Relaxed point defects in Al2SnO5 (Cmcm)

Each is one defect in a periodic cell, named by the atoms that it adds and removes. Nearby atoms may have rearranged, and its site needn't be the most stable one. Unless it was free, the lattice is the bulk crystal's, which may come from another functional.

One interstitial Co atom (Al20CoO50Sn10, charge +2, atomic moments summing to 3 μB), loosely relaxed in r2SCAN:
81
Lattice="0 -9.5708 0 0 0 10.0575 -9.0923 -4.7854 0" pbc="T T T"
Co -7.274 -4.785 0.003
Al -3.642 -8.292 0.55
Al -7.273 -8.291 0.57
Al -0.129 -8.168 0.597
O -5.441 -7.732 0.632
Al -1.812 -3.507 0.55
Al -5.325 -3.383 0.597
O -0.013 -2.947 0.632
O -7.273 -12.551 0.658
O -1.872 -7.773 0.676
O -3.582 -2.987 0.676
O -7.273 -10.016 1.09
O -3.647 -10.001 1.102
O -9.023 -5.185 1.077
O -5.525 -5.185 1.078
O -1.807 -5.216 1.102
O -5.447 -12.213 2.441
O -0.008 -7.427 2.441
Sn -7.273 -11.343 2.537
Sn -3.616 -11.344 2.535
O -7.273 -7.454 2.453
O -3.651 -7.448 2.52
Sn -9.091 -6.575 2.523
Sn -5.456 -6.575 2.523
Sn -1.84 -6.559 2.535
O -1.804 -2.662 2.52
O -7.273 -9.973 3.928
O -3.642 -9.98 3.936
O -9.086 -5.191 3.916
O -5.463 -5.19 3.917
O -1.812 -5.194 3.935
O -7.274 -12.538 4.337
O -9.075 -7.739 4.369
O -5.473 -7.74 4.369
O -1.811 -7.748 4.368
O -3.644 -2.962 4.367
Al -7.274 -8.274 4.514
Al -3.64 -8.268 4.502
Al -0.001 -8.272 4.517
Al -5.454 -3.486 4.517
Al -1.815 -3.482 4.501
Al -7.274 -10.868 5.548
Al -5.455 -6.085 5.546
Al -0.001 -1.299 5.546
Al -3.64 -10.875 5.562
Al -1.815 -6.089 5.561
O -9.074 -11.403 5.694
O -5.473 -11.402 5.693
O -7.274 -6.604 5.724
O -3.645 -6.609 5.696
O -1.81 -1.824 5.696
O -9.085 -13.951 6.147
O -7.274 -9.169 6.134
O -3.643 -9.163 6.128
O -5.463 -4.381 6.147
O -1.813 -4.378 6.127
Sn -9.09 -12.567 7.54
Sn -7.273 -7.799 7.526
Sn -3.617 -7.798 7.528
O -1.803 -6.91 7.543
Sn -5.458 -2.996 7.54
Sn -1.839 -3.013 7.527
O -3.651 -2.125 7.542
O -7.274 -11.687 7.612
O -5.447 -6.929 7.621
O -0.008 -2.144 7.622
O -9.021 -13.957 8.986
O -7.274 -9.126 8.973
O -3.648 -9.141 8.96
O -5.526 -4.387 8.986
O -1.806 -4.355 8.96
O -5.441 -11.41 9.431
O -7.273 -6.591 9.408
O -3.582 -6.583 9.385
O -0.013 -6.624 9.432
O -1.872 -1.798 9.385
Al -7.273 -10.851 9.494
Al -3.642 -10.851 9.513
Al -5.325 -6.188 9.466
Al -1.812 -6.065 9.512
Al -0.129 -1.403 9.466

One interstitial Co atom (Al20CoO50Sn10, charge +4, atomic moments summing to 1 μB), loosely relaxed in r2SCAN:
81
Lattice="0 -9.5708 0 0 0 10.0575 -9.0923 -4.7854 0" pbc="T T T"
Co -7.273 -4.786 0.003
O -7.274 -12.684 0.619
Al -3.645 -8.296 0.569
Al -0.119 -8.123 0.617
O -9.07 -7.708 0.638
O -5.475 -7.709 0.636
Al -1.809 -3.51 0.568
Al -5.335 -3.337 0.618
Al -7.273 -8.35 0.653
O -1.86 -7.813 0.655
O -3.595 -3.023 0.651
O -7.273 -10.098 1.062
O -3.689 -10.016 1.092
O -8.819 -5.157 1.062
O -5.728 -5.158 1.063
O -1.769 -5.231 1.091
O -9.081 -12.208 2.403
O -5.465 -12.208 2.403
Sn -3.618 -11.339 2.536
O -7.273 -7.503 2.474
O -3.654 -7.43 2.46
Sn -9.079 -6.591 2.539
Sn -5.466 -6.59 2.54
Sn -1.837 -6.553 2.535
O -1.801 -2.642 2.457
Sn -7.273 -11.337 2.585
O -7.274 -9.96 3.938
O -3.639 -9.973 3.929
O -5.446 -5.181 3.903
O -1.817 -5.188 3.929
O -0.01 -0.397 3.902
O -1.816 -7.743 4.341
O -3.639 -2.957 4.343
O -7.274 -12.541 4.351
O -9.087 -7.731 4.369
O -5.46 -7.731 4.369
Al -7.274 -8.267 4.513
Al -3.635 -8.276 4.516
Al -0.013 -8.272 4.529
Al -5.443 -3.485 4.529
Al -1.82 -3.492 4.516
Al -7.274 -10.875 5.549
Al -3.636 -10.867 5.548
Al -5.444 -6.085 5.535
Al -1.82 -6.082 5.549
Al -0.014 -1.3 5.534
O -9.087 -11.411 5.693
O -5.461 -11.411 5.693
O -7.274 -6.601 5.71
O -3.639 -6.614 5.723
O -1.817 -1.829 5.721
O -7.273 -9.182 6.123
O -3.638 -9.17 6.135
O -1.816 -4.385 6.135
O -0.009 -9.176 6.16
O -5.447 -4.389 6.161
Sn -9.08 -12.552 7.522
Sn -7.274 -7.804 7.477
Sn -3.619 -7.803 7.528
Sn -5.47 -2.979 7.524
Sn -1.836 -3.018 7.528
O -7.275 -11.636 7.589
O -1.8 -6.929 7.603
O -3.654 -2.144 7.605
O -9.082 -6.933 7.66
O -5.467 -6.935 7.659
O -8.817 -13.984 8.999
O -3.686 -9.126 8.972
O -7.274 -9.043 9.001
O -5.728 -4.414 9.001
O -1.763 -4.34 8.971
O -9.071 -11.434 9.427
O -5.478 -11.434 9.426
Al -7.274 -10.791 9.41
O -7.272 -6.459 9.446
O -3.594 -6.544 9.405
Al -5.335 -6.234 9.445
O -1.858 -1.761 9.41
Al -0.117 -1.449 9.445
Al -3.645 -10.848 9.495
Al -1.809 -6.06 9.493
